Relaxed surfaces of PbTc2Mo4W7 (Cmcm)

Miller indices refer to the conventional cell with roughly a = 3.1 Å, b = 92.6 Å, c = 3.2 Å. A slab's termination, or an adsorbate's site, needn't be the most stable one. Unless it was free, the lattice is the bulk crystal's, which may come from another functional.

A (010) slab (8 Mo, 2 Pb, 4 Tc and 14 W atoms), relaxed in r2SCAN+rVV10:
28
Lattice="3.1474 0 0 0 3.1509 0 0 0 57.8532" pbc="T T F"
Pb 0 2.363 7.31
Tc 1.574 0.788 9.458
Mo 0 2.363 10.773
Mo 1.574 0.788 12.43
Mo 0 2.363 13.9
Tc 1.574 0.788 15.536
Mo 0 2.363 17.051
W 1.574 0.788 18.637
W 0 2.363 20.204
W 1.574 0.788 21.804
W 0 2.363 23.374
W 1.574 0.788 24.97
W 0 2.363 26.545
W 1.574 0.788 28.137
W 0 2.363 29.716
W 1.574 0.788 31.308
W 0 2.363 32.883
W 1.574 0.788 34.479
W 0 2.363 36.049
W 1.574 0.788 37.649
W 0 2.363 39.216
Mo 1.574 0.788 40.802
Tc 0 2.363 42.317
Mo 1.574 0.788 43.953
Mo 0 2.363 45.423
Mo 1.574 0.788 47.08
Tc 0 2.363 48.395
Pb 1.574 0.788 50.543

A (131) slab (40 Mo, 10 Pb, 20 Tc and 70 W atoms), relaxed in r2SCAN+rVV10 with the first 56 atoms held:
140
Lattice="4.4536 0 0 -1.1171 46.4094 0 0 0 26.727" pbc="T T F"
W 2.777 24.312 11.199
W 0.55 25.902 11.314
W 2.777 27.472 11.427
W 0.55 29.064 11.542
W 2.777 30.631 11.655
Pb 0.552 1.864 11.812
W 0.55 32.225 11.77
W 2.777 33.791 11.883
Tc 2.779 3.926 11.961
Mo 0.55 35.368 11.997
Mo 0.552 5.267 12.058
Tc 2.777 36.879 12.106
Mo 2.779 6.914 12.176
Mo 0.55 38.509 12.224
Mo 0.552 8.381 12.282
Mo 2.777 39.976 12.33
Tc 2.779 10.011 12.4
Mo 0.55 41.624 12.448
Mo 0.552 11.522 12.509
Tc 2.777 42.965 12.545
W 2.779 13.099 12.623
W 0.552 14.665 12.736
Pb 0.55 45.026 12.694
W 2.779 16.259 12.851
W 0.552 17.826 12.964
W 2.779 19.418 13.079
W 0.552 20.988 13.192
W 2.779 22.578 13.307
W 0.552 24.152 13.42
W 2.779 25.742 13.535
W 0.552 27.312 13.648
W 2.779 28.904 13.763
W 0.552 30.471 13.876
Pb 2.782 1.704 14.033
W 2.779 32.065 13.991
W 0.552 33.63 14.104
Tc 0.555 3.765 14.182
Mo 2.779 35.208 14.218
Mo 2.782 5.106 14.279
Tc 0.552 36.719 14.327
Mo 0.555 6.754 14.397
Mo 2.779 38.349 14.445
Mo 2.782 8.221 14.503
Tc 0.555 9.851 14.621
Mo 0.552 39.816 14.551
Mo 2.782 11.362 14.73
Mo 2.779 41.463 14.669
W 0.555 12.939 14.844
Tc 0.552 42.804 14.766
Pb 2.779 44.866 14.915
W 2.782 14.505 14.957
W 0.555 16.099 15.072
W 2.782 17.666 15.185
W 0.555 19.258 15.3
W 2.782 20.828 15.413
W 0.555 22.418 15.528
Pb 0.554 3.074 6.609
Tc 2.782 4.456 7.63
Mo 0.551 5.792 7.704
Mo 2.776 7.358 7.854
Mo 0.553 8.802 7.938
Mo 0.552 11.917 8.148
Tc 2.78 10.423 8.198
W 2.779 13.495 8.266
W 0.552 15.027 8.356
W 2.779 16.613 8.451
W 0.552 18.169 8.572
W 2.778 19.747 8.682
W 0.551 21.317 8.803
W 2.778 22.9 8.918
W 0.55 24.477 9.038
W 2.777 26.059 9.159
Pb 2.793 2.075 9.326
W 0.55 27.632 9.267
W 2.776 29.21 9.385
W 0.55 30.773 9.488
W 2.777 32.358 9.62
Tc 0.552 4.142 9.711
W 0.55 33.893 9.746
Mo 2.777 35.482 9.843
Pb 2.767 44.626 9.778
Mo 2.78 5.479 9.852
Mo 0.551 7.119 9.962
Mo 2.779 8.586 10.073
Tc 0.55 36.961 10.109
Mo 2.775 38.627 10.085
Tc 0.553 10.196 10.21
Mo 0.546 40.072 10.215
Mo 2.779 11.715 10.303
Mo 2.771 41.679 10.296
W 0.552 13.285 10.394
W 2.779 14.85 10.51
Tc 0.536 43.018 10.47
W 0.552 16.436 10.616
W 2.779 18.004 10.73
W 0.552 19.587 10.843
W 2.778 21.159 10.958
W 0.551 22.741 11.073
W 2.781 23.989 15.654
W 0.553 25.571 15.769
W 2.78 27.143 15.884
W 0.553 28.726 15.997
W 2.779 30.294 16.111
W 0.553 31.88 16.217
Tc 2.795 3.712 16.256
W 2.779 33.445 16.332
Mo 0.56 5.051 16.431
Mo 0.552 35.015 16.424
Mo 2.785 6.658 16.512
Tc 2.779 36.534 16.517
Mo 0.557 8.103 16.642
Tc 2.781 9.769 16.618
Mo 0.552 38.144 16.654
Mo 2.78 39.611 16.765
Pb 0.564 2.104 16.949
Mo 0.554 11.248 16.884
Mo 0.552 41.251 16.875
W 2.781 12.837 16.981
Tc 2.78 42.588 17.016
W 0.555 14.372 17.107
W 2.782 15.957 17.239
W 0.555 17.52 17.342
Pb 0.539 44.654 17.401
W 2.782 19.098 17.46
W 0.555 20.671 17.568
W 2.781 22.253 17.689
W 0.554 23.83 17.809
W 2.78 25.413 17.924
W 0.553 26.983 18.045
W 2.78 28.56 18.155
W 0.553 30.117 18.276
W 2.78 31.703 18.371
W 0.552 33.235 18.461
Tc 0.552 36.307 18.529
Mo 2.779 34.813 18.579
Mo 2.778 37.928 18.789
Mo 0.555 39.372 18.873
Mo 2.781 40.938 19.023
Tc 0.55 42.274 19.097
Pb 2.777 43.656 20.118

A (151) slab (40 Mo, 10 Pb, 20 Tc and 70 W atoms), relaxed in r2SCAN+rVV10 with the first 72 atoms held:
140
Lattice="4.4536 0 0 1.1072 46.6226 0 0 0 28.7313" pbc="T T F"
W 0.545 20.313 11.682
Mo 2.769 39.423 11.738
Pb 0.547 2.574 11.792
W 2.772 21.876 11.87
Mo 4.996 40.883 11.913
Tc 2.774 4.626 12.038
W 4.999 23.459 12.061
Mo 2.769 42.523 12.111
Mo 0.547 5.96 12.199
W 2.772 25.025 12.249
Tc 4.996 43.858 12.271
Mo 2.774 7.601 12.396
W 4.999 26.608 12.439
Pb 2.769 45.91 12.518
Mo 0.547 9.061 12.572
W 2.772 28.17 12.627
Tc 2.774 10.684 12.767
W 4.999 29.755 12.818
Mo 0.547 12.187 12.948
W 2.772 31.315 13.005
W 2.774 13.757 13.137
W 4.999 32.902 13.196
W 0.547 15.316 13.324
W 2.772 34.46 13.384
W 2.774 16.903 13.515
Mo 4.999 36.031 13.573
W 0.547 18.463 13.703
Tc 2.772 37.534 13.753
W 2.774 20.048 13.893
Mo 4.999 39.157 13.949
Pb 2.777 2.308 14.003
W 0.547 21.61 14.081
Mo 2.772 40.617 14.124
Tc 0.55 4.36 14.249
W 2.774 23.193 14.271
Mo 4.999 42.258 14.321
Mo 2.777 5.695 14.41
W 5.001 24.759 14.46
Tc 2.772 43.592 14.482
Mo 0.55 7.335 14.607
W 2.774 26.342 14.65
Pb 4.999 45.644 14.729
Mo 2.777 8.795 14.783
W 5.001 27.905 14.838
Tc 0.55 10.418 14.978
W 2.774 29.489 15.029
Mo 2.777 11.921 15.159
W 5.001 31.049 15.216
W 0.55 13.492 15.348
W 2.774 32.636 15.407
W 2.777 15.05 15.535
W 5.001 34.195 15.595
W 0.55 16.637 15.726
Mo 2.774 35.765 15.783
W 2.777 18.197 15.913
Tc 5.001 37.269 15.964
W 0.55 19.782 16.104
Pb 0.552 2.042 16.213
Mo 2.774 38.891 16.159
W 2.777 21.344 16.292
Mo 5.001 40.352 16.335
Tc 2.779 4.094 16.46
W 0.55 22.927 16.482
Mo 2.774 41.992 16.532
Mo 0.552 5.429 16.621
W 2.777 24.494 16.671
Tc 5.001 43.326 16.693
Mo 2.779 7.069 16.818
W 5.003 26.076 16.861
Pb 2.774 45.378 16.94
Mo 0.552 8.529 16.994
W 2.777 27.639 17.049
Pb 0.546 4.062 6.633
Tc 2.772 5.382 7.731
Mo 0.545 6.71 7.874
Mo 2.773 8.257 8.102
Mo 0.547 9.696 8.254
Tc 2.774 11.3 8.586
Mo 0.547 12.792 8.61
W 2.773 14.36 8.801
W 0.546 15.885 8.965
W 2.773 17.464 9.138
Pb 2.777 2.94 9.323
W 0.545 19.013 9.336
W 2.772 20.583 9.526
W 0.545 22.144 9.726
Tc 0.547 4.962 9.801
W 2.771 23.72 9.913
Mo 2.774 6.283 10.007
W 4.998 25.291 10.102
Mo 0.546 7.916 10.199
W 2.771 26.866 10.293
Mo 2.774 9.376 10.377
W 4.998 28.433 10.476
Tc 0.548 10.976 10.592
W 2.771 30.004 10.669
Mo 2.774 12.491 10.751
W 4.998 31.561 10.849
W 0.547 14.052 10.918
W 2.774 15.607 11.108
W 2.771 33.143 11.056
W 0.547 17.185 11.292
W 4.999 34.677 11.263
Mo 2.772 36.272 11.429
W 2.773 18.743 11.482
Tc 5.001 37.749 11.773
Tc 2.774 10.203 16.958
W 5.002 29.209 17.249
Mo 0.549 11.68 17.302
W 2.775 30.767 17.44
W 2.776 13.275 17.469
W 5.002 32.345 17.623
W 0.551 14.809 17.675
W 2.775 33.9 17.814
W 2.778 16.391 17.883
Mo 5.001 35.461 17.98
W 0.551 17.948 18.062
Tc 2.774 36.976 18.14
W 2.778 19.519 18.255
W 0.551 21.087 18.438
Mo 5.001 38.576 18.355
Mo 2.775 40.036 18.533
W 2.777 22.661 18.629
Mo 5.001 41.669 18.725
W 5.004 24.232 18.818
Tc 2.775 42.99 18.93
W 2.777 25.808 19.005
W 5.004 27.369 19.205
W 2.777 28.939 19.395
Pb 4.999 45.012 19.409
W 5.003 30.489 19.593
W 2.775 32.067 19.766
W 5.002 33.592 19.93
Mo 2.775 35.16 20.121
Tc 5.001 36.652 20.145
Mo 2.775 38.257 20.477
Mo 5.002 39.695 20.629
Mo 2.776 41.243 20.858
Tc 5.003 42.57 21
Pb 2.776 43.89 22.099

A (171) slab (40 Mo, 10 Pb, 20 Tc and 70 W atoms), relaxed in r2SCAN+rVV10 with the first 89 atoms held:
140
Lattice="4.4536 0 0 -1.122 46.9406 0 0 0 30.3386" pbc="T T F"
W 0.538 29.591 11.606
W 2.767 16.717 11.697
Pb 0.543 3.692 11.762
W 2.764 31.165 11.871
W 0.54 18.294 11.962
Tc 2.769 5.73 12.105
W 0.538 32.714 12.132
W 2.767 19.843 12.223
Pb 1.657 0.375 12.332
Mo 0.543 7.056 12.328
W 2.764 34.29 12.397
W 0.54 21.417 12.488
Mo 2.769 8.685 12.602
W 2.767 22.969 12.749
W 0.538 35.838 12.658
Mo 0.543 10.135 12.847
Mo 2.764 37.398 12.921
W 0.54 24.541 13.014
Tc 2.769 11.747 13.118
Tc 0.538 38.891 13.172
W 2.767 26.097 13.276
Mo 0.543 13.24 13.369
Mo 2.764 40.503 13.443
W 0.54 27.669 13.541
W 2.769 14.8 13.632
Mo 0.538 41.953 13.688
W 2.767 29.221 13.802
W 0.543 16.347 13.893
Pb 2.772 3.322 13.958
Mo 2.764 43.582 13.962
W 0.54 30.795 14.067
W 2.769 17.924 14.158
Tc 0.538 44.908 14.185
Tc 0.545 5.36 14.301
W 2.767 32.344 14.328
W 0.543 19.473 14.419
Pb 3.886 0.005 14.528
Mo 2.772 6.686 14.524
W 0.54 33.921 14.593
W 2.769 21.047 14.684
Mo 0.545 8.315 14.798
W 0.543 22.599 14.945
W 2.767 35.468 14.854
Mo 2.772 9.765 15.042
Mo 0.54 37.028 15.116
W 2.769 24.171 15.21
Tc 0.545 11.377 15.314
Tc 2.767 38.521 15.368
W 0.543 25.727 15.472
Mo 2.772 12.871 15.565
Mo 0.54 40.133 15.639
W 2.769 27.299 15.737
W 0.545 14.43 15.828
Mo 2.767 41.584 15.883
W 0.543 28.851 15.998
W 2.772 15.978 16.088
Pb 0.547 2.952 16.154
Mo 0.54 43.212 16.158
W 2.769 30.425 16.263
W 0.545 17.554 16.354
Tc 2.767 44.538 16.381
Tc 2.774 4.99 16.497
W 0.543 31.974 16.524
W 2.772 19.103 16.615
Mo 0.547 6.316 16.72
Pb 0.54 46.576 16.724
W 2.769 33.551 16.789
W 0.545 20.678 16.88
Mo 2.774 7.945 16.994
W 0.543 35.099 17.05
W 2.772 22.23 17.141
Mo 0.547 9.396 17.238
Mo 2.769 36.658 17.312
W 0.545 23.801 17.406
Tc 2.774 11.007 17.51
Tc 0.543 38.152 17.564
W 2.772 25.358 17.668
Mo 0.547 12.501 17.761
Mo 2.769 39.763 17.835
W 0.545 26.929 17.932
W 2.774 14.06 18.024
Mo 0.543 41.214 18.079
W 2.772 28.481 18.194
W 0.547 15.608 18.284
Mo 2.769 42.843 18.354
W 2.774 17.185 18.55
W 0.545 30.056 18.459
Tc 0.543 44.169 18.577
W 2.772 31.605 18.72
Pb 0.54 5.412 6.684
Tc 2.766 6.681 7.841
Mo 0.54 8.001 8.042
Mo 2.768 9.539 8.342
Mo 0.543 10.965 8.556
Tc 2.769 12.552 8.973
Mo 0.541 14.04 9.058
Pb 2.771 4.17 9.312
W 2.768 15.594 9.329
W 0.54 17.114 9.569
W 2.767 18.678 9.824
Tc 0.542 6.168 9.886
W 0.54 20.219 10.092
Mo 2.769 7.479 10.152
Mo 0.541 9.102 10.425
W 2.766 21.778 10.352
W 0.54 23.334 10.621
Mo 2.769 10.548 10.669
W 2.766 24.902 10.883
Tc 0.542 12.137 10.961
W 0.539 26.468 11.143
Mo 2.769 13.637 11.191
W 0.541 15.185 11.432
W 2.766 28.034 11.405
W 0.546 18.74 18.751
W 2.772 20.304 19.016
W 0.544 33.158 18.987
Pb 2.768 46.284 19.132
W 2.77 34.704 19.249
W 0.545 21.867 19.27
W 2.772 23.435 19.536
Mo 0.543 36.246 19.489
Tc 2.769 37.749 19.715
W 0.546 24.997 19.8
Mo 0.543 39.336 20.016
W 2.772 26.564 20.063
W 0.546 28.118 20.33
Mo 2.769 40.783 20.271
W 2.772 29.674 20.591
Mo 0.542 42.414 20.578
Tc 2.768 43.718 20.745
W 0.545 31.209 20.862
W 2.771 32.777 21.117
W 0.544 34.29 21.349
Pb 0.54 45.543 21.436
Mo 2.77 35.859 21.622
Tc 0.543 37.333 21.704
Mo 2.769 38.915 22.145
Mo 0.543 40.311 22.352
Mo 2.77 41.883 22.602
Tc 0.542 43.07 22.88

A (061) slab (32 Mo, 8 Pb, 16 Tc and 56 W atoms), relaxed in r2SCAN+rVV10 with the first 40 atoms held:
112
Lattice="3.1474 0 0 -1.5737 47.2444 0 0 0 27.1699" pbc="T T F"
Pb 1.574 44.585 11.587
W 0 20.184 11.746
W 1.574 28.275 11.702
Tc 0 36.267 11.678
Mo 0 4.11 11.813
W 1.574 12.12 11.785
W 1.574 25.169 12.336
W 0 33.233 12.297
Mo 1.574 41.243 12.27
Tc 1.574 9.086 12.405
W 0 17.078 12.381
Pb 0 0.768 12.495
W 0 30.129 12.931
Mo 1.574 38.184 12.895
Mo 1.574 6.044 13.026
W 0 13.973 13.015
W 1.574 22.061 12.971
Mo 1.574 35.098 13.525
Tc 0 42.876 13.544
Tc 1.574 3.108 13.626
Mo 0 10.885 13.645
W 1.574 18.957 13.605
W 0 27.026 13.565
Mo 0 39.94 14.144
W 1.574 15.854 14.239
W 0 23.922 14.199
W 1.574 32.011 14.155
Mo 0 7.8 14.275
Pb 1.574 45.216 14.674
W 0 20.815 14.834
W 1.574 28.905 14.789
Tc 0 36.897 14.765
Mo 0 4.74 14.9
W 1.574 12.75 14.872
W 1.574 25.799 15.424
W 0 33.864 15.385
Mo 1.574 41.874 15.357
Tc 1.574 9.717 15.492
W 0 17.709 15.468
Pb 0 1.398 15.583
Tc 0 41.209 7.515
W 1.574 17.755 7.61
Mo 0 9.71 7.699
Mo 0 38.628 8.129
W 1.574 14.587 8.217
W 0 22.693 8.198
W 1.574 30.819 8.159
Mo 0 6.635 8.29
Pb 1.574 43.638 8.259
W 0 19.509 8.637
W 1.574 11.484 8.707
Mo 0 3.727 8.844
W 1.574 27.625 8.759
Tc 0 35.605 8.856
Pb 0 0.441 9.104
W 1.574 24.47 9.226
W 0 32.556 9.196
Mo 1.574 40.545 9.235
Tc 1.574 8.462 9.293
W 0 16.431 9.257
W 0 29.478 9.797
Mo 1.574 37.512 9.756
Mo 1.574 5.455 9.931
W 0 13.357 9.909
W 1.574 21.414 9.859
W 0 26.39 10.432
Mo 1.574 34.448 10.423
Tc 1.574 2.524 10.483
W 1.574 18.324 10.529
Tc 0 42.259 10.491
Mo 0 10.299 10.591
W 0 23.297 11.121
W 1.574 31.377 11.084
Mo 0 39.296 11.117
Mo 0 7.226 11.243
W 1.574 15.22 11.188
Mo 1.574 38.757 15.927
W 1.574 22.686 16.048
W 0 30.763 15.982
Mo 1.574 6.687 16.053
W 0 14.606 16.086
W 0 27.659 16.641
Mo 1.574 35.685 16.579
Tc 1.574 3.725 16.678
Mo 0 11.536 16.746
W 1.574 19.594 16.738
Tc 0 43.46 16.687
Mo 0 40.529 17.239
W 0 24.569 17.311
W 1.574 32.626 17.261
Mo 0 8.471 17.414
W 1.574 16.505 17.373
Mo 0 5.438 17.935
W 0 21.513 17.944
W 1.574 29.553 17.913
Tc 0 37.522 17.877
W 1.574 13.427 17.974
Pb 1.574 45.543 18.066
Tc 1.574 10.378 18.314
Mo 1.574 42.257 18.326
W 0 18.358 18.411
W 1.574 26.474 18.533
W 0 34.5 18.462
Pb 0 2.345 18.911
Mo 1.574 39.349 18.879
Mo 1.574 7.356 19.041
W 0 15.164 19.011
W 1.574 23.291 18.972
W 0 31.397 18.952
Mo 1.574 36.274 19.471
W 0 28.229 19.56
Tc 1.574 4.774 19.655
